Relaxed crystal structures

Pr3RuI3 (P21/m), relaxed in r2SCAN:
{"group": "P2_1/m", "cell": {"a": 9.355, "b": 4.337, "c": 12.606, "beta": 93.02}, "sites": [["Pr", "2e", 0.0978, 0.25, 0.3907], ["Pr", "2e", 0.1148, 0.25, 0.8301], ["Pr", "2e", 0.6919, 0.25, 0.3822], ["Ru", "2e", 0.1076, 0.25, 0.6201], ["I", "2e", 0.1354, 0.25, 0.1175], ["I", "2e", 0.6031, 0.25, 0.6347], ["I", "2e", 0.6333, 0.25, 0.1235]]}

Pr2Ru2I (P63/mmc), relaxed in r2SCAN:
{"group": "P6_3/mmc", "cell": {"a": 4.311, "c": 17.703}, "sites": [["Pr", "4f", "1/3", "2/3", 0.1446], ["Ru", "2b", 0, 0, 0.25], ["Ru", "2d", "1/3", "2/3", 0.75], ["I", "2a", 0, 0, 0]]}

Pr3Ru3I (P-62m), relaxed in r2SCAN:
{"group": "P-62m", "cell": {"a": 7.443, "c": 8.755}, "sites": [["Pr", "6i", 0.3333, 0, 0.213], ["Ru", "1a", 0, 0, 0], ["Ru", "2c", "1/3", "2/3", 0], ["Ru", "3f", 0.6655, 0, 0], ["I", "2d", "1/3", "2/3", 0.5]]}

Pr3Ru3I (R-3m), relaxed in r2SCAN:
{"group": "R-3m", "cell": {"a": 4.295, "c": 74.495}, "sites": [["Pr", "6c", 0, 0, 0.0253], ["Pr", "6c", 0, 0, 0.0936], ["Pr", "6c", 0, 0, 0.1441], ["Ru", "6c", 0, 0, 0.332], ["Ru", "6c", 0, 0, 0.4528], ["Ru", "6c", 0, 0, 0.7851], ["I", "6c", 0, 0, 0.3928]]}

Pr8Ru4I3 (R-3m), relaxed in r2SCAN:
{"group": "R-3m", "cell": {"a": 8.304, "c": 24.872}, "sites": [["Pr", "6c", 0, 0, 0.2724], ["Pr", "18h", 0.5013, 0.4987, 0.2729], ["Ru", "3a", 0, 0, 0], ["Ru", "9e", 0.5, 0, 0], ["I", "9d", 0.5, 0, 0.5]]}

Pr2Si (R-3m), relaxed in r2SCAN:
{"group": "R-3m", "cell": {"a": 4.339, "c": 18.609}, "sites": [["Pr", "6c", 0, 0, 0.248], ["Si", "3a", 0, 0, 0]]}

Pr3Ru3I (R-3m), relaxed in PBEsol:
{"group": "R-3m", "cell": {"a": 4.223, "c": 72.124}, "sites": [["Pr", "6c", 0, 0, 0.0263], ["Pr", "6c", 0, 0, 0.0947], ["Pr", "6c", 0, 0, 0.1473], ["Ru", "6c", 0, 0, 0.3335], ["Ru", "6c", 0, 0, 0.4542], ["Ru", "6c", 0, 0, 0.7888], ["I", "6c", 0, 0, 0.3941]]}
